Relaxed point defects in RbGeI3 (P212121)

Each is one defect in a periodic cell, named by the atoms that it adds and removes. Nearby atoms may have rearranged, and its site needn't be the most stable one. Unless it was free, the lattice is the bulk crystal's, which may come from another functional.

One interstitial H atom (Ge12HI36Rb12, charge +1), loosely relaxed in r2SCAN+rVV10:
61
Lattice="0 -10.1504 0 -13.4452 0 0 0 0 -16.7856" pbc="T T T"
I -11.298 -4.253 -16.778
I -6.756 -4.227 -16.783
I -2.25 -4.249 -16.775
I -4.499 -0.852 -16.772
Ge -10.997 -9.259 -15.775
Ge -2.188 -9.285 -15.784
Ge -6.588 -9.204 -15.711
I -0.049 -7.272 -15.005
I -8.949 -7.362 -14.912
I -4.524 -7.352 -14.905
Rb -8.978 -3.355 -13.925
Rb -13.443 -3.301 -13.916
Rb -4.487 -3.344 -13.922
I -11.172 -0.393 -13.267
I -2.195 -0.399 -13.259
I -6.685 -0.422 -13.247
I -11.225 -5.528 -11.941
I -6.725 -5.516 -11.937
I -2.238 -5.515 -11.935
Rb -8.921 -8.427 -11.266
Rb -4.43 -8.421 -11.261
Rb -13.415 -8.434 -11.224
I -13.359 -2.301 -10.279
I -8.91 -2.312 -10.287
I -4.434 -2.313 -10.288
Ge -11.3 -4.19 -9.461
Ge -6.831 -4.178 -9.457
Ge -2.347 -4.207 -9.471
I -2.154 -9.408 -8.41
I -11.161 -9.332 -8.419
I -6.598 -9.309 -8.408
I -8.871 -5.981 -8.397
I -13.394 -5.931 -8.361
I -4.401 -5.94 -8.383
Ge -9.086 -0.977 -7.35
Ge -4.714 -0.927 -7.363
Ge 0 -0.906 -7.391
I -11.099 -2.814 -6.513
I -6.746 -2.822 -6.506
I -2.095 -2.877 -6.406
Rb -2.237 -6.95 -5.56
Rb -11.128 -6.869 -5.574
Rb -6.682 -6.77 -5.516
H -0.962 -3.781 -5.042
I -13.43 -9.753 -4.875
I -8.948 -9.742 -4.88
I -4.548 -9.75 -4.862
I -13.434 -4.57 -3.719
I -8.962 -4.655 -3.534
I -4.378 -4.645 -3.536
Rb -6.732 -1.772 -2.854
Rb -11.189 -1.674 -2.851
Rb -2.276 -1.641 -2.797
I -11.246 -7.869 -1.879
I -6.748 -7.856 -1.893
I -2.291 -7.891 -1.888
Ge -8.829 -6.008 -1.053
Ge -4.374 -6.003 -1.053
Ge -13.36 -6.12 -0.79
I -9.011 -0.877 -0.002
I -0.048 -0.828 -0.007

One interstitial H atom (Ge12HI36Rb12, charge -1), loosely relaxed in r2SCAN+rVV10:
61
Lattice="0 -10.1504 0 -13.4452 0 0 0 0 -16.7856" pbc="T T T"
I -11.219 -4.274 -16.746
Ge -6.711 -9.347 -15.87
Ge -2.205 -9.31 -15.867
I -4.468 -7.323 -14.969
I -8.648 -7.238 -14.923
I -0.352 -7.222 -14.927
Ge -11.2 -8.698 -14.834
Rb -8.869 -3.42 -14.018
Rb -4.49 -3.378 -13.958
Rb -0.096 -3.374 -14.009
H -11.229 -7.945 -13.398
I -6.706 -0.461 -13.29
I -2.237 -0.451 -13.285
I -11.167 -0.751 -13.069
I -6.721 -5.494 -11.862
I -2.268 -5.486 -11.871
I -11.228 -5.376 -11.901
Rb -13.353 -8.427 -11.362
Rb -9.017 -8.422 -11.358
Rb -4.463 -8.421 -11.324
I -4.46 -2.304 -10.267
I -8.878 -2.296 -10.248
I -0.033 -2.282 -10.243
Ge -6.84 -4.159 -9.376
Ge -11.34 -4.092 -9.412
Ge -2.371 -4.148 -9.386
I -11.165 -9.314 -8.452
I -6.684 -9.296 -8.46
I -2.173 -9.294 -8.453
I -13.384 -5.914 -8.377
I -8.957 -5.916 -8.366
I -4.433 -5.944 -8.329
Ge -9.092 -0.916 -7.365
Ge -4.61 -0.89 -7.381
Ge -0.123 -0.915 -7.363
I -6.698 -2.752 -6.494
I -2.227 -2.757 -6.489
I -11.177 -2.75 -6.47
Rb -11.191 -6.817 -5.508
Rb -6.723 -6.796 -5.542
Rb -2.201 -6.798 -5.516
I -8.988 -9.709 -4.878
I -4.501 -9.7 -4.888
I -0.015 -9.716 -4.867
I -4.452 -4.661 -3.567
I -8.958 -4.642 -3.551
I -13.393 -4.627 -3.549
Rb -6.736 -1.763 -2.89
Rb -2.241 -1.744 -2.864
Rb -11.204 -1.669 -2.744
I -11.221 -7.86 -1.864
I -6.779 -7.911 -1.93
I -2.22 -7.907 -1.915
Ge -13.286 -6.055 -1.079
Ge -8.844 -6.067 -1.067
Ge -4.373 -6.025 -1.001
I -6.678 -4.269 -0.081
I -2.329 -4.249 -0.054
I -4.516 -0.899 -0.095
I -8.869 -0.851 -0.031
I -0.126 -0.84 -0.038

One interstitial H atom (Ge12HI36Rb12, atomic moments summing to 0.7 μB), loosely relaxed in r2SCAN+rVV10:
61
Lattice="0 -10.1504 0 -13.4452 0 0 0 0 -16.7856" pbc="T T T"
I -11.221 -4.298 -16.746
Ge -6.679 -9.425 -15.898
Ge -2.263 -9.408 -15.89
I -4.475 -7.372 -14.966
I -0.266 -7.311 -14.971
I -8.67 -7.264 -14.911
Ge -11.187 -8.415 -14.605
Rb -8.886 -3.369 -14.014
Rb -0.082 -3.364 -13.993
Rb -4.499 -3.414 -13.947
I -11.187 -0.583 -13.25
I -6.698 -0.469 -13.307
I -2.231 -0.461 -13.29
H -11.21 -7.678 -13.185
I -6.745 -5.494 -11.895
I -2.265 -5.513 -11.916
I -11.215 -5.34 -11.888
Rb -4.465 -8.43 -11.312
Rb -13.421 -8.385 -11.24
Rb -8.936 -8.394 -11.233
I -8.917 -2.25 -10.29
I -4.457 -2.291 -10.291
I -13.44 -2.248 -10.286
Ge -11.341 -4.053 -9.375
Ge -6.847 -4.131 -9.408
Ge -2.384 -4.14 -9.428
I -11.166 -9.301 -8.43
I -6.665 -9.299 -8.425
I -2.201 -9.296 -8.423
I -13.386 -5.881 -8.371
I -8.946 -5.877 -8.36
I -4.449 -5.909 -8.384
Ge -9.086 -0.911 -7.358
Ge -4.605 -0.919 -7.366
Ge -0.132 -0.91 -7.359
I -11.177 -2.759 -6.479
I -6.712 -2.779 -6.514
I -2.215 -2.796 -6.528
Rb -6.706 -6.821 -5.559
Rb -11.194 -6.858 -5.524
Rb -2.221 -6.816 -5.539
I -8.983 -9.729 -4.875
I -4.502 -9.75 -4.876
I -0.024 -9.741 -4.868
I -13.383 -4.65 -3.575
I -8.958 -4.669 -3.566
I -4.459 -4.682 -3.554
Rb -6.753 -1.784 -2.894
Rb -2.229 -1.792 -2.89
Rb -11.204 -1.688 -2.758
I -6.765 -7.924 -1.955
I -11.23 -7.899 -1.86
I -2.234 -7.929 -1.921
Ge -13.271 -6.054 -1.15
Ge -8.834 -6.068 -1.138
Ge -4.367 -6.06 -1.017
I -6.717 -4.3 -0.06
I -4.515 -0.968 -0.084
I -0.13 -0.856 -0.057
I -2.299 -4.309 -0.007
I -8.878 -0.846 -0.034
